Relaxed structures from a DFT study of Cl at the Σ3 (112)[1-10] symmetric tilt grain boundary in fcc Cu

They can include metastable forms and reference structures, such as a clean host or a free molecule. Learned potentials proposed many of the starting structures, and made any amorphous part.

A periodic cell (1 Cl and 231 Cu atoms), relaxed in r2SCAN with the first 20 atoms held:
232
Lattice="5.0567 6.1932 0 -5.0567 6.1932 0 0 0 42.5377" pbc="T T T"
Cu 0 0.061 0.922
Cu -1.264 4.151 0.874
Cu 1.264 4.15 0.874
Cu -2.528 6.254 0.922
Cu 0 6.254 0.922
Cu 2.528 6.254 0.922
Cu -1.264 10.344 0.874
Cu 1.264 10.344 0.874
Cu -2.529 3.63 40.982
Cu 0 3.63 40.982
Cu 2.529 3.63 40.982
Cu 0 9.823 40.982
Cu -3.793 5.758 41.424
Cu -1.264 5.758 41.424
Cu 1.264 5.758 41.424
Cu 3.793 5.758 41.424
Cu -1.264 1.926 42.401
Cu 1.264 1.926 42.401
Cu -1.264 8.119 42.401
Cu 1.264 8.119 42.401
Cu 0.001 2.34 2.014
Cu -2.527 8.533 2.014
Cu 0.001 8.533 2.014
Cu 2.53 8.533 2.013
Cu -3.791 6.615 2.959
Cu -1.263 6.615 2.96
Cu 1.266 6.616 2.96
Cu 3.794 6.616 2.96
Cu -2.526 4.533 3.189
Cu 0.003 4.534 3.189
Cu 2.531 4.533 3.188
Cu 0.003 10.727 3.189
Cu -1.262 2.603 4.183
Cu 1.266 2.603 4.183
Cu -1.262 8.796 4.184
Cu 1.267 8.796 4.184
Cu 0.001 0.583 5.02
Cu -2.527 6.776 5.02
Cu 0.002 6.776 5.02
Cu 2.53 6.776 5.021
Cu -3.792 4.712 5.5
Cu -1.264 4.712 5.5
Cu 1.265 4.713 5.499
Cu 3.793 4.712 5.5
Cu 0 2.698 6.36
Cu -2.528 8.891 6.36
Cu 0.001 8.891 6.361
Cu 2.529 8.891 6.361
Cu -3.794 6.83 7.127
Cu -1.265 6.83 7.127
Cu 1.263 6.83 7.129
Cu 3.792 6.83 7.129
Cu -0.002 4.776 7.75
Cu -0.003 10.969 7.75
Cu -2.531 4.776 7.75
Cu 2.526 4.776 7.751
Cu -1.267 2.734 8.536
Cu 1.261 2.734 8.534
Cu -1.266 8.927 8.534
Cu 1.262 8.927 8.536
Cu -0.004 0.671 9.275
Cu -2.532 6.865 9.272
Cu -0.004 6.865 9.274
Cu 2.525 6.865 9.276
Cu -3.797 4.812 9.965
Cu -1.269 4.813 9.965
Cu 1.258 4.813 9.966
Cu 3.789 4.812 9.967
Cu -0.007 2.763 10.707
Cu -2.534 8.955 10.703
Cu -0.004 8.956 10.707
Cu 2.523 8.957 10.71
Cu -3.798 6.895 11.435
Cu -1.272 6.895 11.435
Cu 1.257 6.895 11.441
Cu 3.787 6.894 11.441
Cu -2.536 4.846 12.17
Cu -0.011 4.846 12.172
Cu 2.521 4.844 12.168
Cu -0.003 11.039 12.172
Cu -1.273 2.792 12.877
Cu 1.255 2.792 12.866
Cu -1.272 8.985 12.866
Cu 1.257 8.985 12.877
Cu -0.002 0.73 13.609
Cu -2.538 6.924 13.609
Cu -0.016 6.924 13.61
Cu 2.519 6.921 13.613
Cu -3.791 4.879 14.394
Cu -1.284 4.878 14.393
Cu 1.248 4.878 14.372
Cu 3.79 4.878 14.373
Cu -0.007 2.823 15.021
Cu -2.539 9.018 15.012
Cu -0.014 9.016 15.021
Cu 2.518 9.012 15.032
Cu -3.791 6.954 15.795
Cu -1.288 6.954 15.795
Cu 1.242 6.954 15.782
Cu 3.793 6.954 15.782
Cu -0.04 4.932 16.608
Cu 2.517 4.939 16.573
Cu 0.017 11.125 16.609
Cu -2.54 4.93 16.703
Cu -1.272 2.86 17.134
Cu 1.257 2.877 17.128
Cu -1.281 9.069 17.128
Cu 1.248 9.053 17.134
Cu 0.016 0.839 17.971
Cu -2.541 7.025 18.003
Cu -0.041 7.032 17.971
Cu 2.516 7.033 17.958
Cu 1.232 5.056 18.779
Cu 3.8 5.056 18.779
Cu -3.815 5.132 19.109
Cu -1.267 5.132 19.108
Cu -0.007 3.017 19.201
Cu -2.54 9.2 19.201
Cu -0.016 9.21 19.2
Cu 2.517 9.204 19.194
Cu 1.169 7.302 20.118
Cu 3.865 7.303 20.118
Cu -3.786 7.323 20.216
Cu -1.294 7.324 20.216
Cu -1.279 3.529 21.201
Cu 1.237 3.497 21.215
Cu -1.26 9.69 21.214
Cu 1.255 9.723 21.201
Cl 2.518 5.874 21.434
Cu -2.541 5.652 21.655
Cu -0.102 5.653 21.718
Cu 0.077 11.846 21.718
Cu -3.789 7.697 22.63
Cu -1.297 7.697 22.629
Cu -1.214 1.545 22.653
Cu 1.185 7.739 22.653
Cu -2.542 3.586 23.336
Cu -0.001 3.612 23.343
Cu -0.026 9.806 23.343
Cu 2.515 3.554 23.392
Cu -3.8 5.652 23.995
Cu -1.284 5.652 23.994
Cu 1.227 5.649 24.074
Cu 3.803 5.648 24.076
Cu -0.007 1.528 24.811
Cu -2.542 7.704 24.821
Cu -0.02 7.722 24.811
Cu 2.515 7.717 24.79
Cu -1.281 3.604 25.517
Cu 1.247 3.599 25.532
Cu -1.273 9.792 25.532
Cu 1.255 9.797 25.517
Cu -2.54 5.659 26.219
Cu -0.026 5.666 26.246
Cu 2.517 5.667 26.235
Cu 0.002 11.859 26.246
Cu 1.254 1.54 26.987
Cu -1.276 7.733 26.987
Cu 1.255 7.738 26.98
Cu 3.779 7.739 26.981
Cu -2.539 3.609 27.703
Cu -0.012 3.608 27.704
Cu 2.518 3.61 27.705
Cu -0.01 9.801 27.704
Cu -3.798 5.675 28.428
Cu -1.279 5.675 28.427
Cu 1.253 5.676 28.423
Cu 3.784 5.677 28.424
Cu -0.01 1.551 29.164
Cu -2.538 7.744 29.165
Cu -0.009 7.742 29.164
Cu 2.519 7.743 29.163
Cu -1.273 3.618 29.886
Cu 1.255 3.619 29.888
Cu -1.273 9.812 29.888
Cu 1.255 9.811 29.886
Cu -2.536 5.685 30.619
Cu -0.009 5.683 30.612
Cu 2.521 5.684 30.612
Cu -0.007 11.877 30.613
Cu -1.272 1.558 31.342
Cu 1.257 1.56 31.343
Cu -1.271 7.752 31.343
Cu 1.257 7.751 31.341
Cu -2.535 3.626 32.072
Cu -0.007 3.626 32.073
Cu 2.522 3.627 32.074
Cu -0.007 9.819 32.073
Cu -3.799 5.692 32.8
Cu -1.27 5.692 32.8
Cu 1.258 5.692 32.797
Cu 3.787 5.692 32.797
Cu -0.006 1.568 33.52
Cu -2.534 7.762 33.52
Cu -0.005 7.761 33.519
Cu 2.523 7.761 33.519
Cu -1.27 3.635 34.263
Cu 1.259 3.635 34.264
Cu -1.269 9.829 34.264
Cu 1.26 9.829 34.264
Cu -2.532 5.701 34.98
Cu -0.003 5.7 34.98
Cu 2.524 5.701 34.978
Cu -0.004 11.894 34.98
Cu -1.268 1.578 35.695
Cu 1.261 1.578 35.695
Cu -1.267 7.771 35.695
Cu 1.261 7.771 35.695
Cu -2.531 3.645 36.465
Cu -0.003 3.645 36.464
Cu 2.526 3.644 36.464
Cu -0.003 9.838 36.465
Cu -3.795 5.706 37.154
Cu -1.266 5.706 37.153
Cu 1.263 5.706 37.154
Cu 3.79 5.706 37.154
Cu -0.001 1.588 37.863
Cu -2.53 7.781 37.863
Cu -0.001 7.781 37.863
Cu 2.527 7.781 37.863
Cu -1.265 3.653 38.686
Cu 1.264 3.653 38.685
Cu -1.264 9.847 38.686
Cu 1.264 9.847 38.686
Cu -2.528 5.707 39.312
Cu 0 5.707 39.311
Cu 2.528 5.707 39.312
Cu 0 11.9 39.312
Cu -1.263 1.598 40.018
Cu 1.265 1.598 40.018
Cu -1.264 7.792 40.018
Cu 1.265 7.792 40.018

A periodic cell (232 Cu atoms), relaxed in r2SCAN with the first 20 atoms held:
232
Lattice="5.0567 6.1932 0 -5.0567 6.1932 0 0 0 42.5377" pbc="T T T"
Cu 0 0.061 0.922
Cu -1.264 4.151 0.874
Cu 1.264 4.15 0.874
Cu -2.528 6.254 0.922
Cu 0 6.254 0.922
Cu 2.528 6.254 0.922
Cu -1.264 10.344 0.874
Cu 1.264 10.344 0.874
Cu -2.529 3.63 40.982
Cu 0 3.63 40.982
Cu 2.529 3.63 40.982
Cu 0 9.823 40.982
Cu -3.793 5.758 41.424
Cu -1.264 5.758 41.424
Cu 1.264 5.758 41.424
Cu 3.793 5.758 41.424
Cu -1.264 1.926 42.401
Cu 1.264 1.926 42.401
Cu -1.264 8.119 42.401
Cu 1.264 8.119 42.401
Cu 0.001 2.33 2.026
Cu -2.527 8.523 2.026
Cu 0.001 8.523 2.026
Cu 2.53 8.523 2.026
Cu -3.791 6.58 2.959
Cu -1.263 6.58 2.959
Cu 1.265 6.58 2.959
Cu 3.794 6.58 2.959
Cu -2.526 4.494 3.243
Cu 0.003 4.495 3.243
Cu 2.531 4.495 3.243
Cu 0.003 10.688 3.243
Cu -1.262 2.532 4.213
Cu 1.266 2.532 4.213
Cu -1.262 8.725 4.214
Cu 1.266 8.725 4.213
Cu 0.001 0.48 5.033
Cu -2.527 6.673 5.033
Cu 0.001 6.673 5.033
Cu 2.529 6.673 5.033
Cu -1.264 4.609 5.567
Cu 1.265 4.609 5.567
Cu -1.264 10.803 5.567
Cu 1.265 10.803 5.567
Cu 0 2.575 6.401
Cu -2.528 8.768 6.401
Cu 0 8.768 6.401
Cu 2.528 8.768 6.401
Cu -3.794 6.695 7.161
Cu -1.266 6.695 7.161
Cu 1.263 6.695 7.161
Cu 3.791 6.695 7.161
Cu -2.531 4.636 7.82
Cu -0.003 4.636 7.82
Cu 2.526 4.636 7.82
Cu -0.003 10.829 7.82
Cu -1.267 2.583 8.584
Cu 1.261 2.583 8.584
Cu -1.267 8.776 8.584
Cu 1.261 8.776 8.584
Cu -0.005 0.512 9.324
Cu -2.533 6.705 9.324
Cu -0.005 6.705 9.324
Cu 2.523 6.705 9.324
Cu -1.27 4.648 10.047
Cu 1.259 4.649 10.047
Cu 3.787 4.648 10.047
Cu 1.259 10.842 10.047
Cu -0.006 2.591 10.759
Cu -2.535 8.784 10.759
Cu -0.006 8.784 10.759
Cu 2.522 8.784 10.759
Cu -3.801 6.713 11.501
Cu -1.272 6.713 11.501
Cu 1.256 6.713 11.501
Cu 3.785 6.713 11.501
Cu -2.537 4.662 12.277
Cu -0.008 4.662 12.277
Cu 2.52 4.662 12.277
Cu -0.008 10.855 12.277
Cu -1.274 2.603 12.916
Cu 1.255 2.603 12.916
Cu -1.274 8.796 12.916
Cu 1.255 8.796 12.916
Cu -0.011 0.53 13.685
Cu -2.54 6.723 13.685
Cu -0.011 6.723 13.685
Cu 2.517 6.723 13.685
Cu -3.804 4.699 14.542
Cu -1.276 4.699 14.542
Cu 1.252 4.699 14.542
Cu 3.781 4.699 14.542
Cu -0.012 2.631 15.032
Cu -2.54 8.825 15.032
Cu -0.012 8.825 15.032
Cu 2.516 8.825 15.032
Cu -3.806 6.79 15.875
Cu -1.278 6.79 15.875
Cu 1.251 6.79 15.875
Cu 3.779 6.79 15.875
Cu -2.543 4.855 16.882
Cu -0.014 4.855 16.882
Cu 2.514 4.855 16.882
Cu -0.014 11.049 16.882
Cu -1.276 2.766 17.096
Cu 1.252 2.765 17.096
Cu -1.276 8.959 17.096
Cu 1.252 8.959 17.096
Cu -0.012 0.849 18.06
Cu -2.541 7.042 18.06
Cu -0.012 7.042 18.06
Cu 2.516 7.042 18.06
Cu -2.538 3.141 19.129
Cu -0.01 3.141 19.129
Cu 2.518 3.141 19.129
Cu -0.01 9.335 19.129
Cu -3.806 5.245 19.242
Cu -1.277 5.245 19.242
Cu 1.251 5.245 19.242
Cu 3.779 5.245 19.242
Cu -3.801 7.481 20.216
Cu -1.272 7.481 20.216
Cu 1.256 7.481 20.216
Cu 3.784 7.482 20.216
Cu -1.274 3.635 21.184
Cu 1.255 3.635 21.184
Cu -1.274 9.829 21.184
Cu 1.255 9.829 21.184
Cu -2.54 5.771 21.635
Cu -0.011 5.771 21.635
Cu 2.517 5.771 21.635
Cu -0.011 11.964 21.635
Cu -1.278 1.602 22.606
Cu 1.251 1.602 22.606
Cu -1.278 7.795 22.606
Cu 1.251 7.795 22.606
Cu -2.539 3.683 23.308
Cu -0.011 3.683 23.308
Cu 2.517 3.683 23.308
Cu -0.011 9.876 23.308
Cu -3.804 5.734 23.941
Cu -1.275 5.734 23.94
Cu 1.253 5.734 23.941
Cu 3.781 5.734 23.94
Cu -0.011 1.603 24.767
Cu -2.539 7.796 24.767
Cu -0.011 7.796 24.767
Cu 2.517 7.796 24.767
Cu -1.274 3.675 25.475
Cu 1.254 3.675 25.475
Cu -1.274 9.868 25.475
Cu 1.254 9.868 25.475
Cu -2.538 5.733 26.169
Cu -0.01 5.733 26.169
Cu 2.519 5.733 26.169
Cu -0.01 11.926 26.169
Cu -1.273 1.604 26.941
Cu 1.255 1.603 26.941
Cu -1.273 7.797 26.941
Cu 1.255 7.797 26.941
Cu -2.537 3.671 27.658
Cu -0.009 3.671 27.658
Cu 2.52 3.671 27.658
Cu -0.008 9.864 27.658
Cu -3.8 5.733 28.377
Cu -1.272 5.733 28.377
Cu 1.256 5.733 28.377
Cu 3.785 5.733 28.377
Cu -0.007 1.605 29.123
Cu -2.536 7.798 29.123
Cu -0.007 7.798 29.123
Cu 2.521 7.798 29.123
Cu -1.271 3.671 29.847
Cu 1.257 3.671 29.847
Cu -1.271 9.864 29.847
Cu 1.257 9.864 29.847
Cu -2.534 5.733 30.574
Cu -0.006 5.733 30.574
Cu 2.522 5.733 30.575
Cu -0.006 11.926 30.575
Cu -1.27 1.604 31.307
Cu 1.259 1.604 31.307
Cu -1.27 7.798 31.307
Cu 1.259 7.798 31.307
Cu -2.534 3.669 32.04
Cu -0.005 3.669 32.04
Cu 2.523 3.669 32.04
Cu -0.005 9.862 32.04
Cu -3.797 5.731 32.768
Cu -1.269 5.731 32.768
Cu 1.26 5.731 32.768
Cu 3.788 5.731 32.768
Cu -0.004 1.604 33.492
Cu -2.532 7.797 33.492
Cu -0.004 7.797 33.492
Cu 2.524 7.797 33.492
Cu -1.268 3.668 34.239
Cu 1.261 3.668 34.239
Cu -1.268 9.861 34.239
Cu 1.261 9.861 34.239
Cu -2.531 5.731 34.957
Cu -0.003 5.731 34.957
Cu 2.526 5.731 34.957
Cu -0.003 11.924 34.957
Cu -1.266 1.605 35.674
Cu 1.262 1.605 35.674
Cu -1.266 7.798 35.674
Cu 1.262 7.798 35.674
Cu -2.53 3.669 36.447
Cu -0.002 3.668 36.447
Cu 2.527 3.669 36.447
Cu -0.002 9.862 36.447
Cu -3.793 5.727 37.139
Cu -1.265 5.727 37.139
Cu 1.263 5.727 37.139
Cu 3.792 5.727 37.139
Cu 0 1.606 37.849
Cu -2.529 7.799 37.849
Cu 0 7.799 37.849
Cu 2.528 7.799 37.849
Cu -1.264 3.667 38.676
Cu 1.264 3.667 38.676
Cu -1.264 9.86 38.676
Cu 1.264 9.86 38.676
Cu -2.528 5.719 39.304
Cu 0 5.719 39.304
Cu 2.529 5.719 39.304
Cu 0 11.912 39.304
Cu -1.263 1.606 40.011
Cu 1.266 1.606 40.011
Cu -1.263 7.799 40.011
Cu 1.266 7.799 40.011

A periodic cell (1 Cl and 232 Cu atoms), relaxed in r2SCAN with the first 20 atoms held:
233
Lattice="5.0567 6.1932 0 -5.0567 6.1932 0 0 0 42.5377" pbc="T T T"
Cu 0 0.061 0.922
Cu -1.264 4.151 0.874
Cu 1.264 4.15 0.874
Cu -2.528 6.254 0.922
Cu 0 6.254 0.922
Cu 2.528 6.254 0.922
Cu -1.264 10.344 0.874
Cu 1.264 10.344 0.874
Cu -2.529 3.63 40.982
Cu 0 3.63 40.982
Cu 2.529 3.63 40.982
Cu 0 9.823 40.982
Cu -3.793 5.758 41.424
Cu -1.264 5.758 41.424
Cu 1.264 5.758 41.424
Cu 3.793 5.758 41.424
Cu -1.264 1.926 42.401
Cu 1.264 1.926 42.401
Cu -1.264 8.119 42.401
Cu 1.264 8.119 42.401
Cu 0.001 2.328 2.007
Cu -2.527 8.521 2.007
Cu 0.001 8.521 2.006
Cu 2.53 8.521 2.007
Cu -3.791 6.585 2.941
Cu -1.263 6.585 2.941
Cu 1.266 6.585 2.941
Cu 3.794 6.585 2.941
Cu -2.526 4.502 3.198
Cu 0.002 4.502 3.199
Cu 2.53 4.502 3.198
Cu 0.002 10.695 3.198
Cu -1.262 2.546 4.171
Cu 1.266 2.546 4.171
Cu -1.262 8.739 4.17
Cu 1.266 8.739 4.171
Cu 0.001 0.503 4.994
Cu -2.527 6.696 4.995
Cu 0.001 6.696 4.994
Cu 2.529 6.696 4.995
Cu -1.264 4.632 5.496
Cu 1.264 4.633 5.496
Cu -1.264 10.826 5.495
Cu 1.265 10.826 5.495
Cu 0 2.601 6.339
Cu -2.528 8.794 6.339
Cu 0 8.794 6.338
Cu 2.528 8.794 6.338
Cu -3.794 6.724 7.1
Cu -1.265 6.723 7.1
Cu 1.263 6.724 7.1
Cu 3.792 6.724 7.1
Cu -2.532 4.664 7.727
Cu -0.003 4.665 7.726
Cu 2.526 4.664 7.727
Cu -0.003 10.858 7.726
Cu -1.267 2.612 8.505
Cu 1.261 2.612 8.505
Cu -1.267 8.805 8.505
Cu 1.261 8.805 8.504
Cu -0.004 0.545 9.243
Cu -2.533 6.737 9.241
Cu -0.004 6.737 9.241
Cu 2.525 6.737 9.241
Cu -3.798 4.677 9.923
Cu -1.269 4.678 9.922
Cu 1.259 4.678 9.922
Cu 3.788 4.678 9.922
Cu -0.005 2.619 10.672
Cu -2.533 8.812 10.671
Cu -0.005 8.813 10.671
Cu 2.523 8.812 10.671
Cu -3.797 6.747 11.401
Cu -1.27 6.748 11.399
Cu 1.259 6.748 11.399
Cu 3.786 6.747 11.401
Cu -2.535 4.687 12.101
Cu -0.006 4.687 12.103
Cu 2.522 4.687 12.101
Cu -0.007 10.879 12.105
Cu -1.272 2.625 12.84
Cu 1.258 2.624 12.839
Cu -1.271 8.82 12.84
Cu 1.257 8.82 12.84
Cu -0.008 0.56 13.564
Cu -2.533 6.756 13.567
Cu -0.008 6.755 13.563
Cu 2.518 6.756 13.567
Cu -3.8 4.695 14.278
Cu -1.275 4.693 14.277
Cu 1.257 4.693 14.276
Cu 3.782 4.695 14.277
Cu -0.009 2.632 15.007
Cu -2.538 8.825 15.011
Cu -0.009 8.825 15.009
Cu 2.519 8.825 15.011
Cu -3.802 6.767 15.731
Cu -1.267 6.76 15.739
Cu 1.248 6.76 15.738
Cu 3.781 6.767 15.731
Cu -0.01 4.709 16.439
Cu -0.01 10.894 16.441
Cu -2.544 4.699 16.451
Cu 2.522 4.699 16.452
Cu -1.258 2.641 17.183
Cu 1.236 2.641 17.181
Cu -1.273 8.819 17.172
Cu 1.25 8.819 17.172
Cu -0.012 0.566 17.895
Cu -2.536 6.763 17.897
Cu 2.512 6.764 17.897
Cu -0.012 6.788 17.955
Cu -1.265 4.735 18.596
Cu 1.24 4.735 18.596
Cu 3.79 4.65 18.621
Cu 1.242 10.843 18.621
Cu -2.563 8.861 19.296
Cu 2.538 8.861 19.297
Cu -0.012 8.843 19.385
Cu -0.013 2.619 19.468
Cu -3.804 6.577 20.003
Cu 3.779 6.579 20.002
Cu -1.308 6.858 20.148
Cu 1.282 6.857 20.147
Cu -1.261 4.35 20.935
Cu 1.236 4.349 20.936
Cu -1.321 10.101 21.124
Cu 1.296 10.102 21.123
Cu -3.172 8.34 21.507
Cu 3.149 8.341 21.51
Cu -0.014 11.981 21.967
Cu -2.569 6.003 22.095
Cu 2.542 6.005 22.096
Cu -0.013 6.077 22.078
Cu -1.222 8.047 22.738
Cu 1.196 8.048 22.736
Cl -0.011 1.825 22.768
Cu -2.546 3.887 23.36
Cu 2.519 3.887 23.359
Cu -0.013 4.038 23.376
Cu -0.013 10.066 23.421
Cu -3.802 5.89 24.239
Cu 3.776 5.89 24.238
Cu -1.295 5.959 24.208
Cu 1.268 5.96 24.207
Cu -2.536 8.006 24.881
Cu -0.013 8.001 24.912
Cu 2.511 8.006 24.878
Cu -0.012 1.796 25.048
Cu -1.286 3.874 25.595
Cu 1.261 3.875 25.595
Cu -1.284 10.037 25.614
Cu 1.259 10.037 25.615
Cu -2.544 5.933 26.365
Cu -0.012 5.918 26.362
Cu 2.521 5.933 26.365
Cu -0.012 12.092 26.385
Cu -1.292 1.792 27.094
Cu 1.271 1.791 27.094
Cu -1.269 7.976 27.08
Cu 1.248 7.976 27.079
Cu -2.541 3.847 27.793
Cu -0.01 3.843 27.785
Cu 2.521 3.846 27.793
Cu -0.01 10.026 27.794
Cu -3.801 5.891 28.538
Cu -1.276 5.893 28.523
Cu 1.257 5.893 28.523
Cu 3.783 5.892 28.537
Cu -0.008 1.758 29.247
Cu -2.533 7.952 29.248
Cu 2.516 7.951 29.247
Cu -0.008 7.948 29.25
Cu -1.273 3.81 29.964
Cu 1.257 3.811 29.964
Cu -1.27 10.004 29.971
Cu 1.254 10.003 29.971
Cu -2.533 5.865 30.697
Cu -0.008 5.866 30.688
Cu 2.518 5.865 30.697
Cu -0.007 12.059 30.699
Cu -1.272 1.728 31.412
Cu 1.259 1.728 31.412
Cu -1.271 7.922 31.416
Cu 1.257 7.922 31.416
Cu -2.534 3.782 32.139
Cu -0.006 3.782 32.137
Cu 2.522 3.783 32.14
Cu -0.006 9.977 32.145
Cu -3.797 5.836 32.862
Cu -1.267 5.836 32.861
Cu 1.256 5.836 32.861
Cu 3.786 5.836 32.862
Cu -0.005 1.701 33.574
Cu -2.533 7.894 33.575
Cu -0.004 7.894 33.576
Cu 2.524 7.894 33.575
Cu -1.268 3.754 34.315
Cu 1.26 3.754 34.315
Cu -1.269 9.947 34.318
Cu 1.261 9.947 34.318
Cu -2.531 5.808 35.024
Cu -0.004 5.807 35.027
Cu 2.524 5.807 35.024
Cu -0.003 12.001 35.025
Cu -1.266 1.673 35.734
Cu 1.261 1.673 35.735
Cu -1.267 7.866 35.735
Cu 1.262 7.866 35.734
Cu -2.53 3.725 36.504
Cu -0.002 3.725 36.503
Cu 2.526 3.725 36.504
Cu -0.002 9.918 36.504
Cu -3.794 5.776 37.182
Cu -1.266 5.775 37.183
Cu 1.263 5.775 37.183
Cu 3.791 5.776 37.182
Cu -0.001 1.645 37.887
Cu -2.529 7.838 37.886
Cu -0.001 7.838 37.886
Cu 2.528 7.838 37.886
Cu -1.264 3.693 38.71
Cu 1.264 3.693 38.71
Cu -1.264 9.887 38.71
Cu 1.264 9.886 38.71
Cu -2.528 5.739 39.323
Cu 0 5.74 39.322
Cu 2.529 5.74 39.323
Cu 0 11.933 39.322
Cu -1.263 1.614 40.027
Cu 1.266 1.614 40.027
Cu -1.263 7.808 40.027
Cu 1.265 7.808 40.027
